Relaxed point defects in Nb3Cl7 (Cmce)

Each is one defect in a periodic cell, named by the atoms that it adds and removes. Nearby atoms may have rearranged, and its site needn't be the most stable one. Unless it was free, the lattice is the bulk crystal's, which may come from another functional.

One Nb vacancy (Cl56Nb23, net moment 1 μB), relaxed in r2SCAN+rVV10:
79
Lattice="0 -12.2712 0 13.5014 -12.2712 0 -6.7507 6.1356 10.9988" pbc="T T T"
Cl 10.082 -18.398 0.006
Cl 3.422 -6.127 0.006
Cl 11.812 -21.362 0.12
Cl 5.104 -15.122 0.07
Cl 8.401 -15.123 0.07
Cl 3.152 -12.184 0.055
Cl 10.352 -12.184 0.055
Cl 1.692 -9.09 0.12
Nb 6.752 -10.679 1.05
Nb 0.002 -4.43 1.096
Nb 12.029 -19.183 1.237
Nb 5.061 -13.118 1.162
Nb 8.443 -13.119 1.162
Nb 1.476 -6.911 1.237
Cl 6.752 -8.016 2.545
Cl 0.002 -1.849 2.554
Cl 10.126 -20.225 2.744
Cl 8.436 -17.285 2.723
Cl 3.322 -14.086 2.747
Cl 10.183 -14.086 2.747
Cl 5.104 -11.233 2.742
Cl 8.401 -11.233 2.741
Cl 3.379 -7.954 2.743
Cl 5.069 -5.014 2.723
Cl 6.752 -14.165 2.8
Cl 1.689 -11.129 2.794
Cl -1.683 -5.003 2.754
Cl 1.686 -5.003 2.754
Cl -1.686 1.142 2.794
Cl 0.002 -7.986 2.961
Nb 8.227 -19.192 4.251
Nb 1.462 -13.059 4.301
Nb 5.278 -6.921 4.251
Nb -1.459 -0.788 4.301
Nb 6.752 -16.708 4.376
Nb 0.002 -10.578 4.458
Cl 5.06 -9.1 5.372
Cl 8.445 -9.1 5.372
Cl -1.689 -2.986 5.391
Cl 1.692 -2.986 5.391
Cl 3.426 -12.278 5.517
Cl 10.078 -12.278 5.517
Cl -3.33 -6.134 5.497
Cl 3.334 -6.134 5.497
Cl 5.063 -15.432 5.586
Cl 8.441 -15.431 5.586
Cl -1.687 -9.313 5.666
Cl 1.69 -9.313 5.666
Nb 6.752 -7.826 6.574
Nb 0.001 -1.719 6.606
Nb 8.215 -17.612 6.707
Nb 5.289 -5.341 6.707
Nb 1.468 -11.503 6.769
Nb -1.465 0.769 6.769
Cl 6.752 -10.395 8.049
Cl 8.443 -19.522 8.228
Cl 5.062 -7.251 8.228
Cl 0.001 -4.314 8.152
Cl 1.69 -13.431 8.265
Cl 5.072 -13.382 8.251
Cl 8.433 -13.382 8.252
Cl 3.378 -10.456 8.273
Cl -3.43 -4.282 8.265
Cl 3.433 -4.282 8.265
Cl -1.687 -1.16 8.265
Cl -3.375 1.815 8.273
Cl 6.752 -16.533 8.434
Cl 0.001 -10.472 8.432
Cl -1.627 -7.208 8.355
Cl 1.631 -7.208 8.355
Nb 5.274 -11.47 9.772
Nb -1.693 -5.413 9.754
Nb 1.695 -5.413 9.754
Nb -5.27 0.802 9.772
Nb 6.752 -13.946 9.912
Cl 5.057 -9.293 10.89
Cl -1.66 -3.215 10.873
Cl 1.663 -3.216 10.873
Cl -5.054 2.978 10.89
